Relaxed structures from a DFT study of Al on Si's site at the coherent twin boundary on (111) in Si (Fd-3m)

They can include metastable forms, forms that only their symmetry keeps from distorting, and reference structures, such as a clean host or a free molecule. Many lattices were held, and may come from another functional. Learned potentials proposed many of the starting structures, and made any amorphous part.

A periodic cell with the fault and a point defect at one site (1 Al and 287 Si atoms, charge -1), relaxed in r2SCAN:
288
Lattice="11.54 -6.6626 0 0 13.3252 0 0 0 37.7229" pbc="T T T"
Si 5.763 -3.327 2.334
Si 9.616 -3.332 2.341
Si 0 0.001 2.346
Si 3.845 0.001 2.341
Si 7.693 0.001 2.343
Si 1.923 3.33 2.341
Si 5.776 3.336 2.333
Si 9.618 3.333 2.341
Si 0 6.656 2.333
Si 3.846 6.663 2.343
Si 7.695 6.664 2.341
Si 1.922 9.995 2.341
Si 7.684 -4.436 3.114
Si 1.923 -1.11 3.134
Si 5.768 -1.108 3.127
Si 9.616 -1.112 3.127
Si 0 2.221 3.134
Si 3.856 2.227 3.114
Si 7.695 2.223 3.127
Si 1.923 5.551 3.127
Si 5.772 5.554 3.127
Si 9.617 5.553 3.134
Si 0 8.874 3.114
Si 3.844 8.885 3.127
Si 7.686 -4.438 5.463
Si 1.918 -1.107 5.491
Si 5.768 -1.109 5.484
Si 9.616 -1.113 5.484
Si 0 2.215 5.491
Si 3.853 2.225 5.463
Si 7.695 2.223 5.484
Si 1.923 5.55 5.484
Si 5.772 5.554 5.484
Si 9.622 5.556 5.491
Si -0.001 8.876 5.463
Si 3.844 8.885 5.484
Si 9.596 -5.54 6.263
Si 3.843 -2.218 6.27
Si 7.69 -2.221 6.265
Si 1.943 1.122 6.263
Si 5.771 1.114 6.265
Si 9.619 1.108 6.265
Si 0 4.438 6.27
Si 3.85 4.442 6.265
Si 7.696 4.444 6.27
Si 1.921 7.771 6.265
Si 5.769 7.777 6.265
Si 0 11.082 6.263
Si 9.569 -5.525 8.601
Si 3.836 -2.215 8.626
Si 7.681 -2.208 8.622
Si 1.969 1.137 8.601
Si 5.786 1.114 8.622
Si 9.611 1.095 8.622
Si -0.001 4.43 8.626
Si 7.703 4.447 8.626
Si 3.857 4.454 8.622
Si 1.928 7.757 8.622
Si 5.753 7.776 8.622
Si -0.001 11.05 8.601
Si 5.763 -3.327 9.401
Si 9.593 -3.326 9.394
Al -0.001 0 9.413
Si 3.863 0.017 9.394
Si 7.693 0 9.402
Si 1.946 3.337 9.394
Si 5.777 3.335 9.4
Si 9.623 3.309 9.395
Si -0.001 6.655 9.401
Si 3.846 6.663 9.402
Si 7.676 6.68 9.395
Si 1.916 9.971 9.394
Si 5.768 -3.331 11.777
Si 9.615 -3.341 11.774
Si 0 0 11.847
Si 3.839 0.006 11.774
Si 7.693 0 11.779
Si 1.924 3.322 11.773
Si 5.771 3.332 11.777
Si 9.625 3.334 11.774
Si 0 6.661 11.777
Si 3.846 6.662 11.779
Si 7.7 6.668 11.774
Si 1.914 9.997 11.774
Si 9.619 -5.554 12.592
Si 3.842 -2.219 12.558
Si 7.695 -2.224 12.563
Si 1.92 1.108 12.592
Si 5.765 1.109 12.563
Si 9.617 1.114 12.563
Si -0.001 4.437 12.558
Si 3.843 4.439 12.563
Si 7.697 4.444 12.558
Si 1.922 7.776 12.563
Si 5.773 7.772 12.563
Si -0.001 11.107 12.592
Si 9.603 -5.545 14.935
Si 3.844 -2.22 14.914
Si 7.691 -2.222 14.919
Si 1.937 1.118 14.935
Si 5.77 1.112 14.919
Si 9.618 1.109 14.919
Si 0 4.439 14.914
Si 3.848 4.441 14.919
Si 7.695 4.443 14.914
Si 1.922 7.771 14.919
Si 5.769 7.775 14.919
Si 0 11.088 14.935
Si 7.685 -4.438 15.718
Si 1.922 -1.11 15.705
Si 5.768 -1.11 15.701
Si 9.616 -1.113 15.701
Si -0.001 2.219 15.705
Si 3.854 2.225 15.718
Si 7.694 2.222 15.701
Si 1.923 5.55 15.701
Si 5.771 5.553 15.701
Si 9.617 5.552 15.705
Si 0 8.874 15.718
Si 3.845 8.884 15.701
Si 7.687 -4.438 18.069
Si 1.924 -1.111 18.059
Si 5.769 -1.11 18.058
Si 9.617 -1.112 18.058
Si 0 2.222 18.059
Si 3.853 2.224 18.069
Si 7.694 2.221 18.058
Si 1.923 5.551 18.058
Si 5.771 5.552 18.058
Si 9.615 5.551 18.059
Si 0 8.876 18.069
Si 3.846 8.884 18.058
Si 9.616 -3.332 18.846
Si 0 0 18.844
Si 3.847 0 18.846
Si 7.693 0 18.843
Si 1.924 3.331 18.847
Si 9.616 3.33 18.847
Si 3.846 6.662 18.843
Si 7.693 6.663 18.847
Si 1.923 9.993 18.846
Si 5.765 -3.329 18.851
Si 5.774 3.334 18.851
Si 0 6.657 18.851
Si 5.767 -3.33 21.204
Si 9.616 -3.331 21.201
Si 0 0 21.199
Si 3.847 0 21.201
Si 7.693 0 21.199
Si 1.923 3.332 21.201
Si 5.773 3.333 21.204
Si 9.616 3.331 21.201
Si 0 6.659 21.204
Si 3.847 6.662 21.199
Si 7.693 6.662 21.201
Si 1.924 9.993 21.201
Si 9.616 -5.553 21.986
Si 3.845 -2.22 21.99
Si 7.693 -2.221 21.986
Si 1.923 1.11 21.986
Si 5.77 1.11 21.986
Si 9.616 1.109 21.986
Si 0 4.44 21.99
Si 3.847 4.442 21.986
Si 7.695 4.442 21.99
Si 1.923 7.772 21.986
Si 5.769 7.773 21.986
Si 0 11.104 21.986
Si 9.617 -5.552 24.341
Si 3.846 -2.22 24.343
Si 7.693 -2.221 24.341
Si 1.923 1.11 24.341
Si 5.77 1.11 24.341
Si 9.617 1.11 24.341
Si 0 4.441 24.343
Si 3.847 4.442 24.341
Si 7.694 4.442 24.343
Si 1.924 7.773 24.341
Si 5.77 7.773 24.341
Si 0 11.105 24.341
Si 7.693 -4.442 25.126
Si 1.923 -1.11 25.127
Si 5.77 -1.11 25.127
Si 9.616 -1.111 25.127
Si 0 2.22 25.127
Si 3.847 2.221 25.126
Si 7.693 2.221 25.127
Si 1.923 5.552 25.127
Si 5.77 5.552 25.127
Si 9.617 5.552 25.127
Si 0 8.883 25.126
Si 3.846 8.883 25.127
Si 7.694 -4.441 27.479
Si 1.923 -1.11 27.479
Si 5.77 -1.11 27.479
Si 9.617 -1.11 27.479
Si 0 2.221 27.479
Si 3.847 2.221 27.479
Si 7.694 2.221 27.479
Si 1.924 5.553 27.479
Si 5.77 5.553 27.479
Si 9.617 5.553 27.479
Si 0 8.884 27.479
Si 3.847 8.884 27.479
Si 5.77 -3.331 28.268
Si 9.617 -3.331 28.268
Si 0 0 28.268
Si 3.847 0 28.268
Si 7.693 0 28.268
Si 1.924 3.331 28.268
Si 5.77 3.331 28.268
Si 9.617 3.331 28.268
Si 0 6.663 28.268
Si 3.847 6.663 28.268
Si 7.693 6.663 28.268
Si 1.923 9.994 28.268
Si 5.77 -3.331 30.642
Si 9.617 -3.331 30.641
Si 0 0 30.641
Si 3.847 0 30.641
Si 7.694 0 30.641
Si 1.924 3.332 30.641
Si 5.77 3.332 30.642
Si 9.617 3.332 30.641
Si 0 6.663 30.642
Si 3.847 6.663 30.641
Si 7.694 6.663 30.641
Si 1.923 9.994 30.641
Si 7.694 -4.441 31.431
Si 1.923 -1.11 31.43
Si 5.771 -1.11 31.43
Si 9.617 -1.11 31.43
Si 0 2.221 31.43
Si 3.847 2.221 31.431
Si 7.694 2.221 31.43
Si 1.924 5.553 31.43
Si 5.77 5.553 31.43
Si 9.617 5.553 31.43
Si 0 8.884 31.431
Si 3.847 8.884 31.43
Si 7.693 -4.441 33.784
Si 1.922 -1.109 33.782
Si 5.77 -1.11 33.783
Si 9.617 -1.11 33.783
Si 0 2.22 33.782
Si 3.847 2.221 33.784
Si 7.693 2.221 33.783
Si 1.924 5.553 33.783
Si 5.77 5.553 33.783
Si 9.618 5.553 33.782
Si 0 8.884 33.784
Si 3.847 8.884 33.783
Si 9.617 -5.552 34.569
Si 3.846 -2.22 34.565
Si 7.694 -2.22 34.569
Si 1.923 1.111 34.569
Si 5.77 1.111 34.569
Si 9.617 1.111 34.569
Si 0 4.441 34.565
Si 3.847 4.443 34.569
Si 7.695 4.443 34.565
Si 1.924 7.774 34.569
Si 5.77 7.774 34.569
Si 0 11.105 34.569
Si 9.617 -5.552 36.924
Si 3.844 -2.219 36.919
Si 7.693 -2.22 36.924
Si 1.923 1.111 36.924
Si 5.77 1.111 36.924
Si 9.617 1.111 36.924
Si 0 4.439 36.919
Si 3.847 4.442 36.924
Si 7.696 4.444 36.919
Si 1.923 7.773 36.924
Si 5.77 7.774 36.924
Si 0 11.106 36.924
Si 5.766 -3.328 37.704
Si 9.617 -3.331 37.709
Si 0 0.001 37.713
Si 3.846 0 37.709
Si 7.693 0.001 37.71
Si 1.923 3.332 37.709
Si 5.774 3.334 37.704
Si 9.617 3.332 37.709
Si 0 6.659 37.704
Si 3.847 6.663 37.71
Si 7.694 6.663 37.709
Si 1.923 9.995 37.709

A periodic cell with the fault and a point defect at one site (1 Al and 287 Si atoms, charge -1), relaxed in r2SCAN:
288
Lattice="11.54 -6.6626 0 0 13.3252 0 0 0 37.7229" pbc="T T T"
Si 5.77 -3.332 2.345
Si 9.61 -3.328 2.327
Si 0.001 0 2.343
Si 3.847 0 2.343
Si 7.694 -0.001 2.344
Si 1.924 3.33 2.343
Si 5.777 3.335 2.327
Si 9.617 3.331 2.344
Si 0 6.662 2.344
Si 3.846 6.662 2.344
Si 7.693 6.662 2.344
Si 1.924 9.986 2.327
Si 7.695 -4.441 3.128
Si 11.527 -4.434 3.114
Si 5.77 -1.11 3.131
Si 9.617 -1.112 3.128
Si 3.861 2.228 3.114
Si 7.693 2.221 3.128
Si 1.923 5.551 3.131
Si 5.77 5.55 3.128
Si 9.618 5.553 3.131
Si 0.002 8.884 3.128
Si 3.845 8.883 3.128
Si 1.924 12.199 3.114
Si 7.698 -4.445 5.485
Si 1.923 -1.106 5.46
Si 5.769 -1.11 5.489
Si 9.622 -1.115 5.485
Si 0.004 2.219 5.461
Si 3.843 2.219 5.461
Si 7.688 2.218 5.485
Si 5.765 5.548 5.485
Si 1.923 5.55 5.489
Si 9.618 5.553 5.489
Si 0.001 8.889 5.485
Si 3.846 8.889 5.485
Si 1.924 1.111 6.209
Si 9.624 -5.55 6.273
Si 3.841 -2.216 6.272
Si 7.695 -2.222 6.269
Si 5.763 1.112 6.273
Si 9.617 1.11 6.262
Si 0.003 4.434 6.274
Si 3.845 4.434 6.273
Si 7.692 4.44 6.268
Si 1.923 7.774 6.269
Si 5.77 7.772 6.263
Si 0.006 11.109 6.273
Si 3.868 -2.228 8.631
Si 7.7 -2.225 8.625
Al 1.923 1.11 8.624
Si 5.786 1.094 8.632
Si 9.616 1.11 8.617
Si 7.685 4.437 8.625
Si 11.518 4.435 8.632
Si 0.005 4.464 8.633
Si 3.841 4.463 8.632
Si 1.923 7.781 8.625
Si 5.77 7.773 8.617
Si 9.6 7.757 8.632
Si 9.626 -3.337 9.402
Si 3.896 -0.029 9.426
Si 7.711 -0.002 9.4
Si 11.533 0.017 9.4
Si 5.76 3.326 9.402
Si 9.605 3.317 9.4
Si 1.923 3.388 9.427
Si 11.49 6.634 9.427
Si 3.854 6.679 9.4
Si 7.675 6.66 9.4
Si 1.923 10.005 9.402
Si 5.78 9.98 9.4
Si 9.62 -3.333 11.779
Si 3.861 -0.008 11.785
Si 7.694 0 11.776
Si 11.539 0.002 11.777
Si 1.923 3.349 11.786
Si 5.766 3.329 11.779
Si 9.616 3.33 11.776
Si 3.847 6.664 11.777
Si 7.692 6.663 11.776
Si 11.525 6.655 11.786
Si 1.923 9.998 11.779
Si 5.77 9.992 11.777
Si 1.923 1.111 12.55
Si 3.848 -2.222 12.574
Si 7.695 -2.222 12.563
Si 5.772 1.109 12.575
Si 9.616 1.11 12.566
Si -0.001 4.445 12.575
Si 3.847 4.445 12.574
Si 7.691 4.44 12.563
Si 11.537 4.44 12.575
Si 1.923 7.775 12.563
Si 5.77 7.773 12.567
Si 9.613 7.772 12.574
Si 9.612 -5.549 14.924
Si 7.692 -2.22 14.918
Si 11.535 -2.218 14.925
Si 1.923 1.111 14.905
Si 5.774 1.114 14.925
Si 9.616 1.111 14.92
Si 3.851 4.445 14.924
Si 7.694 4.443 14.918
Si 1.923 7.773 14.919
Si 5.77 7.774 14.921
Si 0 11.1 14.925
Si 3.846 11.1 14.924
Si 7.691 -4.439 15.708
Si 1.923 -1.108 15.701
Si 5.769 -1.11 15.705
Si 9.613 -1.109 15.709
Si 0.001 2.221 15.701
Si 3.844 2.22 15.701
Si 7.695 2.223 15.709
Si 1.923 5.552 15.705
Si 5.773 5.554 15.708
Si 9.617 5.553 15.705
Si 0 8.881 15.708
Si 3.846 8.881 15.709
Si 7.692 -4.44 18.062
Si 1.923 -1.11 18.057
Si 5.77 -1.11 18.06
Si 9.615 -1.109 18.062
Si 0 2.221 18.057
Si 3.846 2.221 18.057
Si 7.695 2.223 18.062
Si 1.923 5.553 18.06
Si 5.772 5.554 18.062
Si 9.616 5.553 18.06
Si 0 8.882 18.062
Si 3.846 8.882 18.062
Si 5.769 -3.33 18.848
Si 9.617 -3.331 18.845
Si 0 0.001 18.844
Si 3.846 0.001 18.844
Si 7.692 0.001 18.847
Si 1.923 3.332 18.844
Si 5.769 3.332 18.845
Si 9.618 3.332 18.847
Si 0 6.662 18.848
Si 3.847 6.662 18.847
Si 7.694 6.664 18.847
Si 1.923 9.995 18.845
Si 5.769 -3.33 21.202
Si 9.617 -3.331 21.2
Si 0 0.001 21.199
Si 3.846 0.001 21.199
Si 7.693 0.001 21.202
Si 1.923 3.332 21.199
Si 5.769 3.332 21.2
Si 9.617 3.332 21.202
Si 0 6.663 21.202
Si 3.846 6.663 21.202
Si 7.694 6.664 21.202
Si 1.923 9.995 21.2
Si 9.617 -5.552 21.986
Si 3.846 -2.22 21.987
Si 7.693 -2.22 21.986
Si 1.923 1.111 21.985
Si 5.769 1.111 21.986
Si 9.616 1.111 21.987
Si 0 4.442 21.986
Si 3.846 4.442 21.986
Si 7.693 4.442 21.986
Si 1.923 7.774 21.986
Si 5.77 7.774 21.987
Si 0 11.105 21.987
Si 9.617 -5.552 24.341
Si 3.846 -2.22 24.341
Si 7.693 -2.221 24.341
Si 1.923 1.111 24.34
Si 5.77 1.111 24.341
Si 9.617 1.111 24.341
Si 0 4.442 24.341
Si 3.846 4.442 24.341
Si 7.693 4.442 24.341
Si 1.923 7.774 24.341
Si 5.77 7.774 24.341
Si 0 11.105 24.341
Si 7.693 -4.441 25.126
Si 1.923 -1.11 25.126
Si 5.77 -1.11 25.126
Si 9.617 -1.11 25.126
Si 0 2.221 25.126
Si 3.846 2.221 25.126
Si 7.693 2.221 25.126
Si 1.923 5.553 25.126
Si 5.77 5.552 25.126
Si 9.616 5.552 25.126
Si 0 8.884 25.126
Si 3.846 8.884 25.126
Si 7.694 -4.441 27.479
Si 1.924 -1.11 27.479
Si 5.77 -1.11 27.479
Si 9.617 -1.11 27.478
Si 0 2.221 27.478
Si 3.847 2.221 27.478
Si 7.693 2.221 27.478
Si 1.924 5.553 27.478
Si 5.77 5.552 27.479
Si 9.617 5.553 27.478
Si 0 8.884 27.479
Si 3.847 8.884 27.479
Si 5.77 -3.331 28.268
Si 9.617 -3.331 28.267
Si 0 0 28.267
Si 3.846 0 28.267
Si 7.693 0 28.267
Si 1.923 3.331 28.267
Si 5.77 3.332 28.268
Si 9.617 3.332 28.267
Si 0 6.663 28.267
Si 3.847 6.663 28.267
Si 7.693 6.663 28.267
Si 1.923 9.994 28.268
Si 5.77 -3.331 30.641
Si 9.617 -3.331 30.641
Si 0.001 0 30.64
Si 3.846 0 30.64
Si 7.693 0 30.64
Si 1.923 3.331 30.64
Si 5.77 3.331 30.642
Si 9.617 3.331 30.64
Si 0 6.663 30.641
Si 3.847 6.663 30.64
Si 7.693 6.663 30.64
Si 1.923 9.994 30.642
Si 7.693 -4.442 31.43
Si 1.924 -1.11 31.43
Si 5.769 -1.11 31.428
Si 9.617 -1.11 31.43
Si 0 2.221 31.43
Si 3.847 2.221 31.43
Si 7.694 2.221 31.43
Si 1.924 5.551 31.428
Si 5.77 5.553 31.43
Si 9.618 5.553 31.428
Si 0 8.883 31.43
Si 3.847 8.883 31.43
Si 7.693 -4.442 33.783
Si 1.923 -1.111 33.784
Si 5.769 -1.11 33.78
Si 9.616 -1.111 33.783
Si 0 2.22 33.783
Si 3.846 2.22 33.783
Si 7.694 2.22 33.783
Si 1.923 5.55 33.78
Si 5.77 5.552 33.783
Si 9.618 5.553 33.78
Si 0 8.883 33.783
Si 3.847 8.883 33.783
Si 9.617 -5.553 34.568
Si 3.847 -2.221 34.568
Si 7.691 -2.22 34.565
Si 1.923 1.11 34.57
Si 5.77 1.11 34.567
Si 9.617 1.11 34.569
Si 0 4.442 34.567
Si 3.846 4.442 34.567
Si 7.696 4.443 34.564
Si 1.923 7.77 34.565
Si 5.77 7.773 34.57
Si 0 11.104 34.568
Si 9.616 -5.553 36.922
Si 3.847 -2.222 36.922
Si 7.69 -2.219 36.918
Si 1.924 1.11 36.925
Si 5.771 1.11 36.922
Si 9.617 1.11 36.925
Si 0 4.442 36.922
Si 3.847 4.442 36.922
Si 7.697 4.443 36.918
Si 1.923 7.768 36.918
Si 5.77 7.773 36.925
Si 0 11.104 36.922
Si 5.77 -3.331 37.711
Si 9.612 -3.329 37.699
Si -0.001 -0.001 37.711
Si 3.848 -0.001 37.71
Si 7.693 0 37.71
Si 1.923 3.332 37.711
Si 5.775 3.334 37.699
Si 9.617 3.331 37.711
Si 0 6.662 37.71
Si 3.847 6.662 37.71
Si 7.694 6.662 37.711
Si 1.924 9.988 37.699

A periodic cell with the fault and a point defect at one site (1 Al and 287 Si atoms, charge -1), relaxed in r2SCAN:
288
Lattice="11.54 -6.6626 0 0 13.3252 0 0 0 37.7229" pbc="T T T"
Si 5.768 -3.331 2.345
Si 9.609 -3.328 2.321
Si 3.842 0.002 2.35
Si 7.692 0 2.344
Si 5.777 3.335 2.321
Si 9.618 3.332 2.345
Si 0 6.66 2.344
Si 3.847 6.66 2.344
Si 7.694 6.663 2.344
Si 1.923 9.985 2.321
Si 0.006 0.003 2.351
Si 1.924 3.324 2.351
Si 7.694 -4.439 3.126
Si 11.519 -4.43 3.121
Si 5.767 -1.109 3.13
Si 9.614 -1.112 3.126
Si 3.869 2.232 3.121
Si 7.694 2.223 3.126
Si 1.923 5.547 3.13
Si 5.773 5.55 3.126
Si 9.62 5.554 3.13
Si 0.002 8.881 3.126
Si 3.844 8.881 3.126
Si 1.924 12.19 3.121
Si 11.492 -4.414 5.462
Si 5.761 -1.106 5.488
Si 9.606 -1.1 5.485
Si 3.894 2.248 5.461
Si 7.709 2.223 5.486
Si 11.535 2.205 5.485
Si 1.923 5.541 5.488
Si 5.781 5.563 5.485
Si 9.626 5.557 5.488
Si 3.852 8.868 5.485
Si 7.678 8.886 5.485
Si 1.923 12.16 5.461
Si 9.601 -5.537 6.253
Si 7.687 -2.218 6.261
Si 11.519 -2.215 6.254
Al 1.923 1.11 6.257
Si 5.785 1.126 6.253
Si 9.617 1.11 6.261
Si 3.868 4.447 6.254
Si 7.701 4.445 6.26
Si 1.924 7.765 6.26
Si 5.77 7.772 6.261
Si 0.006 11.082 6.254
Si 3.841 11.083 6.253
Si 9.624 -5.555 8.613
Si 3.845 -2.215 8.612
Si 7.693 -2.221 8.617
Si 5.762 1.108 8.613
Si 9.616 1.11 8.616
Si 0.005 4.436 8.614
Si 3.84 4.436 8.613
Si 7.693 4.441 8.617
Si 1.923 7.772 8.617
Si 5.77 7.773 8.617
Si 0.001 11.111 8.613
Si 1.923 1.11 8.67
Si 5.766 -3.329 9.401
Si 9.619 -3.333 9.401
Si 0.004 0.002 9.427
Si 3.842 0.002 9.427
Si 7.689 0.002 9.401
Si 1.923 3.326 9.427
Si 5.767 3.33 9.401
Si 9.621 3.333 9.401
Si -0.001 6.658 9.401
Si 3.847 6.658 9.401
Si 7.697 6.665 9.401
Si 1.923 9.996 9.401
Si 5.77 -3.332 11.777
Si 9.618 -3.333 11.777
Si 3.857 -0.006 11.793
Si 7.694 -0.001 11.777
Si 1.923 3.343 11.794
Si 5.768 3.33 11.777
Si 9.616 3.33 11.777
Si 0 6.662 11.777
Si 3.847 6.663 11.777
Si 7.693 6.662 11.777
Si 11.53 6.656 11.794
Si 1.923 9.995 11.777
Si 7.694 -2.222 12.565
Si 11.537 -2.218 12.574
Si 1.923 1.11 12.564
Si 5.774 1.111 12.575
Si 9.616 1.11 12.565
Si 3.849 4.444 12.574
Si 7.692 4.441 12.565
Si 11.538 4.437 12.574
Si 1.923 7.774 12.565
Si 5.77 7.773 12.565
Si 9.612 7.773 12.574
Si 3.847 11.1 12.574
Si 9.614 -5.55 14.925
Si 7.693 -2.221 14.919
Si 11.537 -2.22 14.925
Si 1.923 1.11 14.917
Si 5.773 1.112 14.925
Si 9.617 1.11 14.92
Si 3.85 4.443 14.925
Si 7.694 4.442 14.919
Si 1.923 7.772 14.919
Si 5.77 7.773 14.92
Si 0 11.1 14.925
Si 3.846 11.101 14.925
Si 7.691 -4.441 15.708
Si 1.923 -1.11 15.706
Si 5.77 -1.111 15.706
Si 9.614 -1.11 15.708
Si 0 2.22 15.706
Si 3.846 2.22 15.706
Si 7.695 2.222 15.708
Si 1.923 5.552 15.706
Si 5.772 5.553 15.708
Si 9.617 5.552 15.706
Si 0 8.88 15.708
Si 3.846 8.881 15.708
Si 7.692 -4.441 18.062
Si 1.923 -1.111 18.06
Si 5.77 -1.111 18.061
Si 9.615 -1.11 18.062
Si 0 2.221 18.06
Si 3.847 2.221 18.06
Si 7.695 2.222 18.063
Si 1.923 5.552 18.06
Si 5.771 5.553 18.062
Si 9.617 5.552 18.061
Si 0 8.882 18.062
Si 3.847 8.882 18.062
Si 5.769 -3.331 18.848
Si 9.616 -3.331 18.846
Si 0 0 18.846
Si 3.846 0 18.846
Si 7.692 0 18.848
Si 1.923 3.331 18.846
Si 5.77 3.331 18.847
Si 9.617 3.332 18.848
Si 0 6.661 18.848
Si 3.847 6.662 18.848
Si 7.694 6.663 18.848
Si 1.923 9.994 18.847
Si 5.769 -3.331 21.203
Si 9.616 -3.331 21.201
Si 0 0 21.201
Si 3.847 0 21.201
Si 7.693 0 21.202
Si 1.923 3.331 21.201
Si 5.77 3.331 21.201
Si 9.617 3.332 21.202
Si 0 6.662 21.202
Si 3.847 6.662 21.202
Si 7.694 6.663 21.202
Si 1.923 9.994 21.201
Si 9.617 -5.552 21.987
Si 3.846 -2.221 21.988
Si 7.693 -2.221 21.988
Si 1.923 1.11 21.986
Si 5.769 1.111 21.988
Si 9.616 1.11 21.988
Si 0 4.441 21.987
Si 3.846 4.441 21.987
Si 7.693 4.442 21.987
Si 1.923 7.773 21.987
Si 5.77 7.773 21.988
Si 0 11.104 21.987
Si 9.617 -5.552 24.342
Si 3.847 -2.221 24.342
Si 7.693 -2.221 24.342
Si 1.923 1.11 24.341
Si 5.77 1.111 24.342
Si 9.617 1.111 24.342
Si 0 4.442 24.342
Si 3.847 4.442 24.342
Si 7.693 4.442 24.342
Si 1.923 7.773 24.342
Si 5.77 7.773 24.342
Si 0 11.104 24.342
Si 7.693 -4.442 25.127
Si 1.923 -1.11 25.126
Si 5.77 -1.11 25.127
Si 9.617 -1.111 25.127
Si 0 2.221 25.126
Si 3.846 2.221 25.126
Si 7.693 2.221 25.127
Si 1.923 5.552 25.127
Si 5.77 5.552 25.127
Si 9.617 5.552 25.127
Si 0 8.884 25.127
Si 3.846 8.884 25.127
Si 7.694 -4.441 27.48
Si 1.924 -1.11 27.479
Si 5.77 -1.11 27.48
Si 9.617 -1.11 27.48
Si 0 2.221 27.478
Si 3.847 2.221 27.478
Si 7.693 2.221 27.48
Si 1.924 5.552 27.479
Si 5.77 5.552 27.48
Si 9.617 5.552 27.479
Si 0 8.884 27.48
Si 3.847 8.884 27.48
Si 5.77 -3.331 28.268
Si 9.617 -3.331 28.269
Si 0 0 28.267
Si 3.846 0 28.267
Si 7.694 0 28.268
Si 1.923 3.331 28.267
Si 5.77 3.331 28.269
Si 9.617 3.331 28.268
Si 0 6.663 28.268
Si 3.847 6.663 28.268
Si 7.693 6.663 28.268
Si 1.923 9.994 28.269
Si 5.77 -3.332 30.642
Si 9.617 -3.331 30.642
Si 0.001 0.001 30.64
Si 3.846 0 30.64
Si 7.693 0 30.641
Si 1.923 3.33 30.64
Si 5.77 3.331 30.643
Si 9.617 3.331 30.641
Si 0 6.663 30.642
Si 3.847 6.663 30.641
Si 7.693 6.663 30.641
Si 1.923 9.994 30.642
Si 7.693 -4.442 31.431
Si 1.924 -1.11 31.431
Si 5.769 -1.11 31.427
Si 9.617 -1.11 31.431
Si 0.001 2.221 31.431
Si 3.846 2.221 31.431
Si 7.694 2.221 31.431
Si 1.924 5.551 31.427
Si 5.77 5.552 31.431
Si 9.618 5.553 31.427
Si 0 8.883 31.431
Si 3.847 8.883 31.431
Si 7.693 -4.442 33.784
Si 1.923 -1.11 33.784
Si 5.768 -1.11 33.779
Si 9.616 -1.111 33.784
Si 0 2.22 33.784
Si 3.846 2.22 33.784
Si 7.693 2.22 33.784
Si 1.923 5.549 33.779
Si 5.77 5.552 33.784
Si 9.619 5.553 33.779
Si 0 8.883 33.784
Si 3.847 8.883 33.784
Si 9.617 -5.553 34.569
Si 3.847 -2.22 34.569
Si 7.689 -2.219 34.563
Si 1.923 1.11 34.572
Si 5.769 1.11 34.568
Si 9.617 1.11 34.571
Si 0.001 4.441 34.568
Si 3.846 4.441 34.569
Si 7.697 4.444 34.563
Si 1.923 7.768 34.563
Si 5.77 7.773 34.571
Si 0 11.105 34.568
Si 9.618 -5.553 36.924
Si 3.846 -2.221 36.923
Si 7.687 -2.218 36.916
Si 1.923 1.11 36.929
Si 5.769 1.11 36.923
Si 9.617 1.11 36.926
Si 0 4.44 36.923
Si 3.846 4.44 36.924
Si 7.699 4.445 36.916
Si 1.923 7.765 36.916
Si 5.77 7.773 36.926
Si 0 11.105 36.923
Si 5.768 -3.331 37.711
Si 9.608 -3.327 37.695
Si 0 -0.001 37.717
Si 3.847 -0.001 37.716
Si 7.692 0 37.71
Si 1.923 3.331 37.717
Si 5.778 3.336 37.695
Si 9.618 3.332 37.711
Si 0 6.66 37.71
Si 3.846 6.66 37.71
Si 7.695 6.663 37.71
Si 1.923 9.984 37.695
